Relaxed point defects in Y2SiO5 (C2/c)

Each is one defect in a periodic cell, named by the atoms that it adds and removes. Nearby atoms may have rearranged, and its site needn't be the most stable one. Unless it was free, the lattice is the bulk crystal's, which may come from another functional.

N in place of one O atom (NO59Si12Y24, charge +1), loosely relaxed in r2SCAN:
96
Lattice="-5.5571 0 8.8217 -7.2155 10.1085 -0.0011 -7.2155 -10.1085 -0.0011" pbc="T T T"
Y -8.097 -8.173 0.312
Y -7.881 -1.742 0.297
Y -7.967 4.976 0.325
O -7.602 9.771 0.438
O -3.162 -2.88 0.562
O -10.498 0.467 0.568
O -3.181 3.807 0.557
O -8.038 -4.003 0.863
O -8.08 2.721 0.938
O -6.766 -6.609 1.338
O -6.684 -0.006 1.254
O -6.799 6.708 1.271
Y -10.154 -4.16 1.434
Y -3.023 -0.795 1.448
O -5.225 -4.288 1.51
O -5.282 2.432 1.549
Y -10.213 2.541 1.467
O -9.834 -1.908 1.577
O -12.382 -1.161 1.568
O -2.768 1.427 1.579
O -9.942 4.811 1.606
Si -10.862 -0.635 1.708
Si -3.717 2.773 1.714
Si -10.877 6.161 1.699
Si -6.293 -0.626 2.709
Si -13.563 2.777 2.747
Si -6.318 6.131 2.73
O -11.961 -4.353 2.812
O -7.215 -1.974 2.801
O -4.702 -0.933 2.846
O -14.558 1.472 2.812
Y -7.032 -4.268 2.911
Y -14.135 -0.765 2.911
O -12.007 2.358 2.862
O -7.276 4.804 2.902
Y -7.062 2.519 2.987
O -10.506 -6.762 3.175
O -10.513 -0.028 3.178
O -10.498 6.747 3.172
O -9.104 9.463 3.365
O -9.16 -4.007 3.469
O -9.205 2.713 3.52
O -13.919 -2.847 3.835
O -6.788 0.4 3.874
O -13.993 3.803 3.929
Y -9.216 -1.71 4.093
Y -9.294 4.993 4.117
Y -9.296 -8.448 4.161
Y -10.704 -4.999 4.69
Y -10.766 1.714 4.727
Y -10.639 8.47 4.7
O -6.056 -3.875 4.908
O -13.294 -0.415 4.946
O -6.062 2.835 5.003
O -10.779 -2.708 5.296
O -10.842 4.004 5.344
O -10.876 -9.462 5.395
O -9.451 6.736 5.635
O -9.502 -6.721 5.658
O -9.488 0.026 5.658
Y -12.913 -2.515 5.842
O -12.713 -4.799 5.897
O -5.403 -1.521 5.936
Y -5.844 0.722 5.899
Y -12.977 4.217 5.906
O -7.97 -2.339 5.963
O -15.327 0.955 6.037
O -12.779 1.939 6.028
O -8.034 4.345 5.991
Si -13.674 -6.124 6.085
Si -6.423 -2.8 6.065
Si -13.747 0.614 6.138
Si -9.112 -6.143 7.131
Si -16.242 -2.78 7.086
Si -9.123 0.641 7.12
O -10.037 -4.785 7.218
O -17.17 -1.421 7.162
O -10.135 1.926 7.245
O -14.679 -2.487 7.286
Y -9.766 -2.532 7.341
O -7.587 1.114 7.273
O -14.762 4.302 7.325
Y -9.842 4.179 7.379
Y -17.159 0.822 7.454
O -13.218 6.645 7.501
O -13.215 -6.658 7.564
O -13.295 -0.022 7.57
O -11.892 -2.721 7.888
O -11.952 4.001 7.956
N -12.179 -9.716 8.284
O -16.862 -3.754 8.26
O -9.509 -0.454 8.263
O -16.843 2.924 8.278
Y -12.006 -4.961 8.499
Y -12.101 1.73 8.526
Y -11.788 8.157 8.462

N in place of one O atom (NO59Si12Y24, charge +3, atomic moments summing to 1.5 μB), loosely relaxed in r2SCAN:
96
Lattice="-5.5571 0 8.8217 -7.2155 10.1085 -0.0011 -7.2155 -10.1085 -0.0011" pbc="T T T"
Y -7.873 -1.74 0.307
Y -8.008 4.928 0.324
Y -8.403 -7.801 0.364
O -7.782 9.508 0.496
O -3.15 -2.901 0.564
O -10.543 0.475 0.57
O -3.098 3.743 0.57
O -8.019 -4.007 0.878
O -8.117 2.708 0.924
O -6.633 0.012 1.239
O -6.758 -6.614 1.293
O -6.738 6.589 1.269
O -5.219 -4.291 1.524
Y -10.123 -4.158 1.468
O -9.898 -1.923 1.528
O -12.462 -1.112 1.511
Y -3.084 -0.844 1.494
Y -10.258 2.543 1.48
O -5.346 2.545 1.531
O -2.878 1.408 1.646
O -9.949 4.798 1.632
Si -10.908 -0.642 1.697
Si -3.789 2.788 1.749
Si -10.869 6.154 1.708
Si -6.303 -0.614 2.7
O -14.627 1.49 2.733
Si -13.585 2.771 2.715
O -11.932 -4.359 2.843
O -7.248 -1.943 2.772
Si -6.294 6.091 2.772
Y -6.999 -4.224 2.94
O -4.729 -0.938 2.925
O -12.048 2.303 2.856
Y -14.127 -0.75 3.023
Y -7.114 2.53 2.977
O -7.276 4.792 2.976
O -10.532 -6.734 3.181
O -10.547 -0.063 3.173
O -10.479 6.776 3.163
O -9.115 9.47 3.397
O -9.137 -3.993 3.472
O -9.236 2.711 3.513
O -13.903 -2.833 3.82
O -6.803 0.413 3.867
O -13.985 3.816 3.895
Y -9.336 -8.447 4.093
Y -9.208 -1.692 4.105
Y -9.3 4.999 4.12
Y -10.666 -4.992 4.713
Y -10.76 1.694 4.722
Y -10.662 8.445 4.73
O -5.974 -3.794 4.925
O -13.139 -0.412 4.952
O -6.081 2.836 4.997
O -10.739 -2.706 5.314
O -10.833 3.999 5.356
O -10.872 -9.451 5.486
O -9.479 -6.769 5.655
O -9.411 0.07 5.659
O -9.458 6.738 5.652
Y -12.865 -2.532 5.844
Y -5.865 0.76 5.806
O -12.696 -4.794 5.861
O -15.219 0.945 5.859
Y -12.972 4.238 5.883
O -7.932 -2.314 5.972
O -12.713 1.953 6.048
O -8.036 4.363 6.002
Si -13.675 -6.096 6.057
Si -6.39 -2.767 6.115
O -5.364 -1.472 6.109
Si -13.649 0.62 6.106
Si -9.103 -6.153 7.114
Si -16.199 -2.783 7.084
Si -9.064 0.65 7.139
O -10.027 -4.8 7.198
O -17.107 -1.401 7.19
O -14.64 -2.533 7.292
Y -9.722 -2.537 7.35
Y -16.803 0.832 7.314
O -7.516 1.14 7.324
O -10.082 1.927 7.304
O -14.755 4.296 7.299
Y -9.858 4.168 7.363
O -13.207 -6.618 7.549
O -13.207 6.61 7.528
O -13.359 0.004 7.579
O -11.866 -2.701 7.899
O -11.96 4.006 7.944
O -16.886 -3.735 8.266
O -9.42 -0.472 8.262
O -16.815 2.887 8.251
Y -11.968 -4.924 8.499
Y -12.109 1.747 8.516
Y -11.597 7.839 8.48
N -12.588 -9.885 8.683

N in place of one O atom (NO59Si12Y24, atomic moments summing to 0.7 μB), loosely relaxed in r2SCAN:
96
Lattice="-5.5571 0 8.8217 -7.2155 10.1085 -0.0011 -7.2155 -10.1085 -0.0011" pbc="T T T"
Y -7.927 -8.47 0.285
Y -7.946 -1.71 0.296
Y -7.946 5.008 0.315
O -3.194 -2.902 0.527
O -10.477 0.473 0.553
O -3.254 3.846 0.563
O -8.082 -3.965 0.859
O -8.058 2.717 0.909
O -8.04 9.458 0.891
O -6.718 6.724 1.242
O -6.722 -0.009 1.25
N -6.765 -6.569 1.361
Y -10.196 -4.176 1.442
Y -2.96 -0.821 1.442
O -5.238 -4.31 1.483
O -12.476 -0.988 1.539
O -5.251 2.375 1.55
Y -10.185 2.541 1.464
O -9.937 -1.913 1.592
O -2.706 1.45 1.564
O -9.936 4.81 1.58
Si -10.916 -0.596 1.701
Si -3.689 2.763 1.7
Si -10.889 6.15 1.67
Si -6.313 -0.632 2.704
Si -6.315 6.123 2.707
O -7.268 -1.965 2.8
O -14.519 1.426 2.829
Si -13.556 2.752 2.829
O -7.284 4.797 2.817
O -11.966 -4.353 2.864
Y -7.034 -4.29 2.897
O -4.741 -0.976 2.852
Y -14.263 -0.842 2.948
O -11.981 2.416 2.897
Y -7.046 2.516 2.95
O -10.494 6.737 3.141
O -10.506 -6.763 3.17
O -10.514 0.005 3.163
O -9.162 -4.032 3.481
O -9.177 2.732 3.512
O -9.172 9.471 3.497
O -13.98 -2.916 3.85
O -6.779 0.427 3.857
O -14.056 3.755 4.011
Y -9.28 -8.458 4.123
Y -9.249 -1.727 4.084
Y -9.283 5.025 4.103
Y -10.708 -5.019 4.706
Y -10.716 1.726 4.738
Y -10.722 8.461 4.696
O -6.028 -3.841 4.909
O -13.247 -0.442 4.956
O -6.037 2.9 4.954
O -10.832 -9.473 5.311
O -10.814 -2.725 5.291
O -10.826 4.024 5.326
O -9.491 6.764 5.644
O -9.54 -6.751 5.696
O -9.479 0.006 5.655
Y -12.95 -2.519 5.842
Y -5.745 0.816 5.849
O -8.023 -2.395 5.947
Y -12.953 4.232 5.91
O -12.719 -4.804 5.978
O -5.494 -1.452 5.983
O -15.251 0.999 5.965
O -12.703 1.94 6.012
O -8.038 4.359 5.951
Si -13.691 -6.132 6.093
Si -6.458 -2.784 6.07
Si -13.686 0.624 6.11
Si -9.116 -6.13 7.145
Si -16.304 -2.747 7.106
Si -9.084 0.612 7.118
O -10.062 -4.786 7.222
O -17.275 -1.425 7.231
O -10.052 1.937 7.225
O -14.739 -2.374 7.252
O -7.519 0.984 7.273
O -14.762 4.329 7.302
Y -9.807 -2.522 7.353
Y -17.04 0.847 7.363
Y -9.815 4.208 7.371
O -13.245 6.691 7.516
O -13.285 -6.722 7.561
O -13.29 0.02 7.572
O -11.951 -9.471 7.907
O -11.947 -2.686 7.881
O -11.939 4 7.947
O -16.754 -3.814 8.253
O -9.54 -0.449 8.266
O -16.802 2.93 8.302
Y -12.088 -4.94 8.456
Y -12.052 1.717 8.52
Y -12.054 8.441 8.5

N in place of one O atom (NO59Si12Y24, charge +2, atomic moments summing to 0.7 μB), loosely relaxed in r2SCAN:
96
Lattice="-5.5571 0 8.8217 -7.2155 10.1085 -0.0011 -7.2155 -10.1085 -0.0011" pbc="T T T"
Y -8.218 -8.078 0.327
Y -7.875 -1.746 0.314
Y -7.973 4.972 0.328
O -7.569 9.802 0.38
O -3.107 3.757 0.548
O -3.18 -2.885 0.579
O -10.518 0.464 0.569
O -8.027 -4.007 0.892
O -8.088 2.718 0.926
O -6.761 -6.651 1.307
O -6.652 -0.003 1.255
O -6.778 6.695 1.284
O -5.232 -4.31 1.532
Y -10.14 -4.174 1.453
Y -3.105 -0.822 1.495
Y -10.222 2.54 1.476
O -5.294 2.48 1.533
O -9.869 -1.922 1.563
O -12.417 -1.119 1.567
O -2.808 1.405 1.623
O -9.943 4.807 1.616
Si -10.877 -0.636 1.714
Si -3.73 2.778 1.721
Si -10.884 6.148 1.713
Si -6.316 -0.615 2.722
Si -13.566 2.765 2.734
Si -6.308 6.122 2.748
O -11.952 -4.361 2.826
O -7.249 -1.952 2.806
O -14.575 1.463 2.799
Y -7.02 -4.241 2.946
O -4.737 -0.94 2.92
O -12.015 2.338 2.865
O -7.28 4.806 2.91
Y -14.137 -0.78 2.975
Y -7.081 2.54 2.97
O -10.506 -6.748 3.172
O -10.514 -0.038 3.181
O -10.504 6.752 3.179
O -9.115 9.451 3.373
O -9.156 -4.006 3.479
O -9.21 2.715 3.518
O -13.912 -2.855 3.853
O -6.805 0.427 3.877
O -13.988 3.808 3.908
Y -9.303 -8.443 4.127
Y -9.229 -1.711 4.111
Y -9.296 4.991 4.119
Y -10.696 -5.004 4.706
Y -10.753 1.708 4.728
Y -10.649 8.447 4.729
O -6.013 -3.833 4.937
O -13.245 -0.427 4.957
O -6.058 2.856 4.988
O -10.771 -2.72 5.315
O -10.869 -9.456 5.423
O -10.837 3.997 5.352
O -9.487 -6.743 5.659
O -9.476 0.029 5.663
O -9.456 6.721 5.654
Y -5.846 0.766 5.834
O -12.707 -4.798 5.906
Y -12.894 -2.53 5.869
Y -12.972 4.22 5.897
O -7.959 -2.331 5.973
O -5.391 -1.481 6.028
O -15.287 0.943 5.979
O -12.752 1.936 6.038
O -8.037 4.351 5.989
Si -13.678 -6.112 6.081
Si -6.412 -2.774 6.104
Si -13.707 0.609 6.135
Si -9.101 -6.147 7.127
Si -16.23 -2.795 7.098
Si -9.097 0.632 7.124
O -10.037 -4.801 7.222
O -17.138 -1.417 7.163
O -14.669 -2.525 7.312
O -7.548 1.094 7.271
O -10.101 1.923 7.27
O -14.753 4.31 7.315
Y -9.752 -2.542 7.354
Y -16.995 0.824 7.382
Y -9.841 4.173 7.375
O -13.216 6.657 7.537
O -13.229 -6.655 7.561
O -13.317 -0.021 7.582
O -11.881 -2.723 7.913
O -11.951 4.002 7.95
O -16.9 -3.737 8.279
O -9.469 -0.462 8.27
O -16.814 2.899 8.267
N -19.448 0.363 8.377
Y -12.002 -4.965 8.509
Y -12.099 1.734 8.521
Y -11.716 8.07 8.483

N in place of one O atom (NO119Si24Y48, charge -1), relaxed in r2SCAN:
192
Lattice="1.6584 10.1085 8.8229 -1.6584 10.1085 -8.8229 -14.431 0 -0.0022" pbc="T T T"
O -12.128 10.582 -8.257
O -2.478 9.45 -7.906
O -8.369 10.096 -7.579
Y -4.598 9.296 -7.377
O -14.119 9.1 -7.279
O -4.371 11.554 -7.229
Si -12.562 9.499 -7.121
Si -7.96 9.501 -6.116
Si -15.218 12.883 -6.079
O -8.931 8.177 -5.997
O -6.397 9.123 -5.966
Y -1.472 9.279 -5.859
O -1.7 11.499 -5.935
O -13.631 12.494 -5.906
Y -8.715 12.648 -5.867
O -4.951 6.721 -5.657
O -12.165 10.087 -5.652
O -4.97 13.455 -5.645
O -10.816 6.099 -5.323
O -3.609 9.46 -5.313
O -10.837 12.84 -5.309
O -1.198 7.186 -4.97
O -8.408 10.569 -4.97
O -1.228 13.851 -4.813
Y -10.927 8.393 -4.711
Y -3.68 11.771 -4.718
Y -12.37 5.097 -4.109
Y -5.154 8.466 -4.115
Y -12.395 11.834 -4.099
Y -5.155 15.192 -4.117
O -7.678 6.283 -3.862
O -7.69 13.02 -3.861
O -14.887 9.643 -3.834
O -12.47 7.381 -3.515
O -5.256 10.756 -3.511
O -12.476 14.131 -3.489
O -3.932 6.753 -3.172
O -11.136 10.127 -3.166
O -3.949 13.485 -3.147
Y -7.388 4.205 -2.961
Y -14.608 7.562 -2.955
Y -7.384 10.945 -2.967
O -2.473 4.351 -2.882
O -14.372 5.296 -2.883
O -9.686 7.728 -2.863
O -2.467 11.1 -2.85
Y -14.61 14.323 -2.933
O -9.686 14.477 -2.863
Si -0.904 3.972 -2.755
O -7.154 8.677 -2.835
O -14.349 12.033 -2.779
O -7.148 15.411 -2.832
Si -8.122 7.353 -2.715
Si -0.904 10.718 -2.691
Si -8.125 14.092 -2.715
Si -10.736 3.986 -1.711
Si -3.53 7.35 -1.708
Si -10.734 10.718 -1.7
Si -3.537 14.086 -1.689
Si -10.737 17.463 -1.703
O -4.514 1.926 -1.59
O -9.173 4.372 -1.56
O -11.714 5.299 -1.596
O -1.97 7.734 -1.559
O -4.506 8.671 -1.587
O -11.699 12.043 -1.575
O -4.5 15.415 -1.574
O -9.171 17.841 -1.556
Y -4.253 4.195 -1.458
Y -4.251 10.941 -1.461
O -9.168 11.093 -1.55
O -1.974 14.457 -1.525
Y -4.247 17.683 -1.463
Y -11.48 7.558 -1.443
Y -11.47 14.308 -1.448
O -0.491 3.349 -1.313
O -7.708 6.753 -1.256
O -7.722 13.496 -1.25
O -0.483 16.831 -1.283
O -0.527 10.125 -1.22
O -6.389 4.015 -0.903
O -13.598 7.419 -0.931
O -6.384 10.752 -0.908
O -13.589 14.114 -0.877
O -6.382 17.494 -0.912
O -11.166 2.909 -0.57
O -3.981 6.278 -0.567
O -11.182 9.651 -0.554
O -11.173 16.39 -0.558
O -3.992 13.019 -0.544
Y -6.505 1.73 -0.301
Y -13.727 5.047 -0.28
Y -6.492 8.46 -0.305
Y -13.703 11.818 -0.307
Y -6.489 15.202 -0.31
Y -13.721 18.574 -0.309
Y -0.689 1.734 0.345
Y -7.953 5.021 0.303
Y -0.712 8.375 0.314
Y -7.932 11.76 0.301
Y -0.716 15.118 0.31
Y -7.932 18.499 0.298
O -10.371 7.212 0.531
O -3.277 3.827 0.557
O -3.26 10.57 0.561
O -10.448 13.944 0.557
O -3.237 17.311 0.554
O -8.068 2.731 0.906
O -0.863 6.149 0.854
O -8.036 9.476 0.905
O -0.834 12.822 0.9
O -8.039 16.208 0.898
O -6.711 6.725 1.245
O -6.703 13.467 1.246
O -13.922 16.824 1.239
N -14.044 3.517 1.335
O -13.924 10.098 1.269
Y -2.958 5.908 1.436
Y -10.227 2.56 1.471
O -12.446 5.892 1.515
Y -10.169 9.284 1.454
O -12.458 12.488 1.547
Y -2.961 12.646 1.451
O -5.25 15.863 1.541
Y -10.172 16.026 1.453
O -5.264 2.369 1.555
O -9.948 4.817 1.582
O -2.726 8.175 1.587
O -5.258 9.119 1.553
O -9.922 11.552 1.579
O -2.717 14.915 1.586
O -9.919 18.293 1.574
Si -3.699 2.755 1.709
Si -10.876 6.174 1.684
Si -3.693 9.497 1.707
Si -10.897 12.873 1.698
Si -3.685 16.241 1.697
Si -6.311 6.129 2.711
Si -13.527 9.462 2.722
Si -6.303 12.87 2.712
Si -13.521 16.228 2.706
O -7.287 4.81 2.829
O -0.05 8.128 2.815
O -7.277 11.551 2.831
O -0.057 14.898 2.816
Y 0.167 5.738 2.884
O -4.748 5.751 2.862
O -11.95 9.124 2.864
O -4.742 12.486 2.866
Y 0.174 12.605 2.944
O -11.953 15.86 2.854
Y -7.038 9.281 2.961
Y -7.031 16.021 2.953
O -10.449 6.761 3.148
O -3.287 10.084 3.173
O -10.495 13.469 3.162
O -1.954 6.069 3.487
O -9.163 9.482 3.508
O -1.955 12.825 3.505
O -6.752 7.201 3.856
O 0.451 10.53 3.876
O -6.744 13.945 3.853
Y -9.281 5.025 4.11
Y -2.02 8.359 4.087
Y -9.275 11.759 4.11
Y -2.051 15.124 4.098
Y -10.717 8.469 4.712
Y -3.498 11.815 4.719
O -13.244 6.262 4.92
O -13.244 13.005 4.921
O -6.018 9.651 4.967
O -3.595 7.376 5.306
O -10.825 10.758 5.319
O -3.604 14.12 5.312
O -9.468 13.499 5.644
O -9.481 6.762 5.655
O -2.275 10.106 5.663
Y -5.723 7.57 5.857
Y -12.965 10.947 5.89
O -0.805 7.714 5.955
O -12.706 8.664 5.979
O -8.033 11.094 5.957
O -5.5 12.045 5.99
Si 0.762 7.329 6.075
Si -6.469 10.722 6.109
Si -1.873 10.715 7.125
O -10.051 8.674 7.241
O -0.316 11.099 7.284
Y -9.822 10.942 7.377
O -6.07 10.129 7.576
O -11.941 10.749 7.925
O -2.325 9.647 8.271

Al in place of one Si atom (AlO60Si11Y24, charge +1), loosely relaxed in r2SCAN:
96
Lattice="-5.5571 0 8.8217 -7.2155 10.1085 -0.0011 -7.2155 -10.1085 -0.0011" pbc="T T T"
Y -7.929 4.978 0.303
Y -7.828 -8.546 0.434
Y -7.963 -1.796 0.391
O -10.396 0.387 0.498
O -3.267 -2.899 0.566
O -3.339 3.848 0.555
O -8.046 -4.04 0.946
O -7.986 2.706 0.949
O -8.093 9.417 0.869
O -6.736 -0.059 1.236
O -6.303 -6.912 1.304
O -6.731 6.739 1.299
Y -10.096 2.48 1.399
Y -10.206 -4.224 1.53
Y -3.021 -0.83 1.457
O -9.92 4.792 1.525
O -5.259 -4.336 1.57
O -12.5 -0.948 1.552
O -2.734 1.448 1.599
O -9.98 -1.914 1.727
Si -10.94 -0.571 1.704
O -5.241 2.358 1.686
Si -3.682 2.78 1.727
Si -10.895 6.106 1.696
O -12.31 2.715 2.061
Si -6.341 -0.618 2.727
Si -6.335 6.091 2.747
O -7.342 -1.918 2.836
O -7.284 4.757 2.806
O -11.985 -4.355 2.929
Y -14.371 -0.979 2.918
O -4.792 -1.041 2.875
O -14.656 1.291 2.851
Y -7.032 -4.179 3.013
Y -7.022 2.55 3.048
O -10.446 -6.68 3.148
O -10.58 0.192 3.119
O -10.486 6.672 3.175
Al -13.57 2.548 3.296
O -9.191 -3.968 3.546
O -9.193 2.765 3.487
O -9.267 9.376 3.495
O -14.086 -3.034 3.924
O -6.756 0.461 3.871
O -6.939 -6.112 3.996
Y -9.365 -8.511 4.088
Y -9.316 -1.717 4.112
Y -9.223 5.056 4.124
Y -10.783 8.393 4.733
Y -10.701 -5.024 4.763
Y -10.508 1.747 4.831
O -13.337 -0.61 4.859
O -5.9 -3.739 4.956
O -12.833 1.948 4.952
O -6.014 2.897 5.079
O -10.859 -9.525 5.323
O -10.811 4.012 5.302
O -10.85 -2.698 5.353
O -9.561 -6.769 5.685
O -9.362 0.017 5.677
O -9.466 6.723 5.721
Si -13.636 0.686 5.779
Y -12.949 4.3 5.843
Y -12.988 -2.568 5.871
Y -5.745 0.812 5.925
O -15.212 1.03 5.856
O -8.035 -2.451 5.959
O -8.015 4.334 6.013
O -12.691 -4.825 6.097
Si -6.464 -2.762 6.139
O -5.531 -1.418 6.096
Si -13.669 -6.145 6.233
Si -9.068 -6.157 7.113
Si -16.291 -2.722 7.162
O -17.294 -1.433 7.231
O -12.957 0.46 7.218
Si -9.04 0.623 7.166
O -10.028 1.955 7.185
O -14.712 4.317 7.239
O -10.015 -4.807 7.259
O -14.738 -2.27 7.332
Y -16.997 0.828 7.326
Y -9.819 -2.519 7.383
O -7.492 0.999 7.384
Y -9.814 4.276 7.369
O -13.248 6.678 7.566
O -13.286 -6.693 7.733
O -11.903 -9.473 7.943
O -11.947 3.921 7.883
O -11.97 -2.709 7.951
O -16.713 -3.781 8.328
O -9.592 -0.418 8.283
O -16.672 2.871 8.26
Y -11.983 -4.985 8.537
Y -12.042 8.455 8.516
Y -11.935 1.716 8.648

Al in place of one Si atom (AlO60Si11Y24, charge +3), loosely relaxed in r2SCAN:
96
Lattice="-5.5571 0 8.8217 -7.2155 10.1085 -0.0011 -7.2155 -10.1085 -0.0011" pbc="T T T"
Y -7.929 4.995 0.308
Y -7.884 -8.552 0.416
Y -7.992 -1.736 0.371
O -10.378 0.371 0.489
O -3.305 -2.91 0.578
O -3.323 3.859 0.563
O -7.957 2.714 0.938
O -8.113 9.428 0.87
O -8.054 -4.002 0.961
O -6.129 -6.957 1.146
O -6.736 -0.045 1.24
O -6.732 6.768 1.306
Y -10.04 2.451 1.387
Y -10.228 -4.202 1.53
Y -3.061 -0.83 1.459
O -9.945 4.771 1.519
O -5.282 -4.391 1.566
O -12.512 -0.917 1.555
O -2.736 1.45 1.599
Si -10.948 -0.556 1.708
O -5.234 2.354 1.668
Si -3.68 2.787 1.726
Si -10.917 6.083 1.696
O -9.99 -1.897 1.755
O -12.359 2.676 2.039
Si -6.348 -0.605 2.73
Si -6.342 6.102 2.747
O -7.359 -1.893 2.847
O -14.649 1.319 2.819
O -7.294 4.77 2.781
O -11.996 -4.354 2.938
Y -14.373 -0.991 2.911
O -4.805 -1.047 2.885
Y -7.033 -4.132 3.028
Y -6.983 2.576 3.046
O -10.594 0.255 3.099
O -10.457 -6.687 3.158
O -10.521 6.653 3.175
Al -13.532 2.468 3.413
O -9.173 2.785 3.478
O -9.284 9.389 3.507
O -9.197 -3.966 3.561
O -6.857 -6.114 3.937
O -14.108 -3.035 3.929
O -6.756 0.482 3.87
Y -9.369 -8.495 4.082
Y -9.316 -1.7 4.115
Y -9.206 5.07 4.128
Y -10.814 8.36 4.741
Y -10.724 -5.041 4.768
O -13.335 -0.609 4.845
Y -10.467 1.756 4.839
O -5.9 -3.727 4.966
O -12.806 1.922 5.018
O -5.989 2.904 5.09
O -10.851 -9.541 5.323
O -10.799 4.005 5.301
O -10.849 -2.712 5.352
O -9.529 -6.764 5.677
O -9.354 0.014 5.676
O -9.481 6.712 5.724
Si -13.64 0.648 5.816
O -15.207 1.03 5.841
Y -12.934 4.32 5.848
Y -13.01 -2.567 5.865
Y -5.767 0.806 5.907
O -8.04 -2.442 5.956
O -8.017 4.319 6.009
O -12.7 -4.823 6.116
Si -6.471 -2.753 6.148
O -5.531 -1.412 6.105
Si -13.672 -6.149 6.241
Si -9.05 -6.159 7.119
Si -16.3 -2.726 7.16
O -17.309 -1.44 7.228
Si -9.043 0.614 7.17
O -10.026 1.947 7.191
O -14.7 4.346 7.233
O -10.024 -4.827 7.267
O -14.749 -2.267 7.32
O -13 0.373 7.266
Y -16.962 0.811 7.331
Y -9.804 -2.532 7.378
O -7.491 0.988 7.381
Y -9.797 4.272 7.382
O -13.257 6.688 7.575
O -13.305 -6.688 7.753
O -11.899 -9.462 7.938
O -11.978 -2.698 7.945
O -11.95 3.92 7.874
O -16.72 -3.78 8.33
O -9.599 -0.427 8.282
O -16.609 2.842 8.251
Y -12.023 -4.927 8.494
Y -12.041 8.446 8.517
Y -11.918 1.691 8.637

Al in place of one Si atom (AlO60Si11Y24, charge +2, atomic moments summing to 0.8 μB), loosely relaxed in r2SCAN:
96
Lattice="-5.5571 0 8.8217 -7.2155 10.1085 -0.0011 -7.2155 -10.1085 -0.0011" pbc="T T T"
Y -7.928 4.99 0.309
Y -7.933 -8.573 0.41
Y -8.001 -1.716 0.354
O -10.375 0.354 0.477
O -3.305 -2.942 0.57
O -3.3 3.846 0.568
O -8.049 -3.99 0.947
O -7.951 2.712 0.944
O -8.121 9.413 0.86
O -6.033 -6.991 1.164
O -6.737 -0.034 1.241
O -6.724 6.76 1.298
Y -9.999 2.424 1.395
Y -10.194 -4.206 1.531
Y -3.052 -0.871 1.471
O -9.937 4.745 1.533
O -5.29 -4.422 1.553
O -12.517 -0.913 1.552
O -2.762 1.419 1.601
O -5.24 2.374 1.65
Si -10.955 -0.555 1.703
Si -3.679 2.776 1.726
Si -10.923 6.051 1.692
O -10.001 -1.895 1.766
O -12.353 2.684 2.097
Si -6.354 -0.592 2.734
Si -6.327 6.101 2.74
O -14.651 1.327 2.823
O -7.286 4.775 2.788
O -11.982 -4.36 2.929
O -7.369 -1.876 2.852
Y -14.391 -0.991 2.915
O -4.814 -1.046 2.885
Y -7.032 -4.115 3.017
O -10.614 0.291 3.076
Y -6.964 2.588 3.053
O -10.472 -6.712 3.167
O -10.531 6.64 3.166
Al -13.561 2.444 3.492
O -9.144 2.77 3.491
O -9.28 9.36 3.499
O -9.185 -3.984 3.559
O -14.088 -3.029 3.917
O -6.746 0.498 3.875
O -14.019 4.018 3.931
Y -9.403 -8.54 4.077
Y -9.335 -1.726 4.113
Y -9.214 5.063 4.119
Y -10.812 8.37 4.739
Y -10.704 -5.041 4.769
Y -10.465 1.77 4.836
O -5.887 -3.685 4.949
O -13.341 -0.609 4.857
O -12.818 1.918 5.057
O -5.984 2.914 5.101
O -10.867 -9.542 5.332
O -10.796 4.005 5.298
O -10.85 -2.71 5.354
O -9.545 -6.791 5.694
O -9.37 0.011 5.675
O -9.478 6.715 5.718
Si -13.663 0.634 5.839
O -15.229 1.01 5.849
Y -12.991 -2.567 5.859
Y -5.742 0.822 5.924
Y -12.915 4.372 5.859
O -8.04 -2.44 5.955
O -8.015 4.317 6.02
O -12.705 -4.811 6.113
Si -6.469 -2.738 6.145
O -5.545 -1.392 6.124
Si -13.669 -6.143 6.255
Si -9.055 -6.173 7.125
Si -16.3 -2.724 7.155
O -17.312 -1.441 7.231
Si -9.053 0.605 7.171
O -10.036 1.938 7.195
O -14.702 4.329 7.229
O -10.025 -4.834 7.266
O -14.749 -2.262 7.309
O -13.035 0.356 7.298
Y -17.006 0.82 7.334
Y -9.812 -2.54 7.372
O -7.507 0.999 7.374
Y -9.802 4.268 7.391
O -13.248 6.674 7.556
O -13.283 -6.674 7.766
O -11.98 -2.668 7.946
O -11.946 3.936 7.877
O -11.923 -9.441 7.973
O -16.705 -3.783 8.327
O -9.587 -0.445 8.282
O -16.603 2.835 8.273
Y -12.039 -4.873 8.478
Y -12.042 8.453 8.519
Y -11.922 1.713 8.635
